Relaxed surfaces of ScF3 (P6/mmm)

Miller indices refer to the conventional cell with roughly a = 7.8 Å, c = 4.0 Å. A slab's termination, or an adsorbate's site, needn't be the most stable one. Unless it was free, the lattice is the bulk crystal's, which may come from another functional.

A (10-10) slab (36 F and 12 Sc atoms), relaxed in r2SCAN+rVV10:
48
Lattice="7.8135 0 0 0 8.0459 0 0 0 28.4334" pbc="T T F"
F 3.907 6.115 6.59
Sc 3.907 6.116 8.4
F 2.568 4.731 9.057
F 5.245 4.731 9.057
F 2.568 7.503 9.054
F 5.246 7.503 9.054
F 0 0.039 10.362
F 0 4.155 10.369
F 1.979 2.097 10.568
F 5.834 2.097 10.568
Sc 1.952 0.077 10.871
Sc 5.862 0.077 10.871
Sc 1.952 4.115 10.875
Sc 5.861 4.115 10.875
F 1.928 6.12 11.266
F 5.886 6.12 11.266
F 3.907 0.159 11.364
F 3.907 4.034 11.37
F 1.393 0.338 12.783
F 6.421 0.338 12.783
F 1.394 3.855 12.788
F 6.42 3.855 12.788
F 0 6.119 13.909
Sc 0 0.086 14.215
Sc 0 4.109 14.219
F 0 2.096 14.524
F 1.394 7.878 15.646
F 6.42 7.878 15.646
F 1.393 4.361 15.651
F 6.421 4.361 15.651
F 3.907 0.012 17.063
F 3.907 4.182 17.07
F 1.928 2.097 17.168
F 5.886 2.097 17.168
Sc 1.952 0.092 17.558
Sc 5.861 0.092 17.558
Sc 1.952 4.1 17.563
Sc 5.862 4.1 17.563
F 1.979 6.12 17.866
F 5.834 6.12 17.866
F 0 0.132 18.064
F 0 4.062 18.071
F 2.568 0.708 19.376
F 5.245 0.708 19.376
F 2.568 3.48 19.38
F 5.246 3.48 19.38
Sc 3.907 2.094 20.034
F 3.907 2.092 21.843

A (10-10) slab (18 F and 6 Sc atoms), relaxed in r2SCAN+rVV10 with the first 11 atoms held:
24
Lattice="4.023 0 0 0 7.8135 0 0 0 26.987" pbc="T T F"
Sc 0 1.953 10.833
F 2.011 1.953 10.833
Sc 0 5.86 10.833
F 2.011 5.86 10.833
F 0 3.907 11.324
F 0 1.401 12.77
F 0 6.412 12.77
Sc 0 0 14.217
F 2.011 0 14.217
F 0 1.401 15.663
F 0 6.412 15.663
F 2.011 3.907 7.411
Sc 0 3.907 7.666
F 0 2.31 8.744
F 0 5.503 8.744
F 0 0 10.263
F 0 3.907 16.949
F 2.011 1.931 17.532
F 2.011 5.882 17.532
Sc 0 2.008 17.69
Sc 0 5.806 17.69
F 0 0 18.095
F 0 2.774 19.474
F 0 5.039 19.474
